Relaxed point defects in TaRu3 (Pm-3m)

Each is one defect in a periodic cell, named by the atoms that it adds and removes. Nearby atoms may have rearranged, and its site needn't be the most stable one. Unless it was free, the lattice is the bulk crystal's, which may come from another functional.

Pt in place of one Ta atom (PtRu36Ta11), relaxed in r2SCAN:
48
Lattice="3.8717 7.7433 3.8717 3.8717 3.8717 -7.7433 -7.7433 3.8717 3.8717" pbc="T T T"
Ru 1.965 3.872 -5.837
Ru 3.873 5.776 -5.842
Ru 1.936 1.936 -3.872
Ta 0 3.872 -3.872
Ru 1.946 5.792 -3.877
Ta 0.051 7.728 -3.884
Ta 3.872 7.743 -3.872
Ru 5.842 9.71 -3.873
Ru -1.966 7.74 -1.966
Ru -0.008 9.663 -1.951
Ru 0.001 1.913 -1.902
Ru -1.936 3.872 -1.936
Ru 1.923 3.865 -1.924
Ru -0.005 5.815 -1.948
Ru 3.872 5.808 -1.936
Ru 1.939 7.743 -1.939
Ru 3.877 9.694 -1.946
Ru 1.924 11.621 -1.923
Ta 3.884 7.759 -0.051
Pt 0 0 0
Ru -1.902 1.913 0.001
Ta -3.872 3.872 0
Ta 0.003 3.943 0.003
Ru -1.948 5.815 -0.005
Ru 1.951 5.823 0.008
Ta 0 7.743 0
Ru -1.951 9.663 -0.008
Ru 1.948 9.671 0.005
Ta -0.003 11.544 -0.003
Ru 1.902 13.574 -0.001
Ta -3.884 7.728 0.051
Ru -3.872 1.936 1.936
Ru -1.924 3.865 1.923
Ru 1.936 3.872 1.936
Ru -3.877 5.792 1.946
Ru -1.939 7.743 1.939
Ru 0.005 9.671 1.948
Ru -1.923 11.621 1.924
Ru -0.001 13.574 1.902
Ru -5.837 3.872 1.965
Ru 0.008 5.823 1.951
Ru 1.966 7.746 1.966
Ru -5.842 5.776 3.873
Ru -1.936 5.808 3.872
Ta -3.872 7.743 3.872
Ta -0.051 7.759 3.884
Ru -1.946 9.694 3.877
Ru -3.873 9.71 5.842

Pt in place of one Ru atom (PtRu35Ta12), relaxed in r2SCAN:
48
Lattice="3.8717 7.7433 3.8717 3.8717 3.8717 -7.7433 -7.7433 3.8717 3.8717" pbc="T T T"
Pt 3.876 5.81 -5.806
Ru 1.938 1.94 -3.869
Ta 0.003 3.882 -3.862
Ru -1.932 5.811 -3.868
Ru 1.932 5.808 -3.865
Ta 0.006 7.746 -3.87
Ru 5.812 9.682 -3.87
Ta 3.876 7.77 -3.843
Ru 0.005 1.94 -1.935
Ru -1.934 3.875 -1.933
Ru 1.941 3.874 -1.934
Ru -3.867 5.809 -1.935
Ru 0.005 5.822 -1.942
Ru -1.921 7.74 -1.933
Ru 1.939 7.744 -1.931
Ru 0.02 9.681 -1.936
Ru 3.879 9.695 -1.926
Ru 1.942 11.618 -1.934
Ru 5.801 11.611 -1.931
Ta -3.866 3.874 0.003
Ta 0.004 3.898 -0.023
Ru -1.931 5.811 0.002
Ru 1.944 5.809 0.002
Ta -3.866 7.723 0.026
Ta 0.005 7.748 0.001
Ta 3.877 7.746 0.002
Ru -1.922 9.681 0.009
Ru 1.944 9.681 0.006
Ta 0.006 11.616 -0.001
Ru -5.799 3.877 1.935
Ru -1.94 3.881 1.937
Ru -3.866 5.799 1.946
Ru 0.006 5.812 1.938
Ru -1.927 7.746 1.935
Ru 1.939 7.743 1.936
Ru -3.866 9.681 1.938
Ru 0.005 9.682 1.939
Ru -1.929 11.621 1.938
Ru -5.793 5.812 3.869
Ru -1.929 5.809 3.871
Ta -3.864 7.739 3.866
Ta 0.004 7.748 3.875
Ru -1.933 9.683 3.87
Ru 1.932 9.682 3.865
Ru -5.791 7.753 5.807
Ru -3.869 9.671 5.802
Ru -0.009 9.683 5.81
Ta -3.866 11.594 7.718
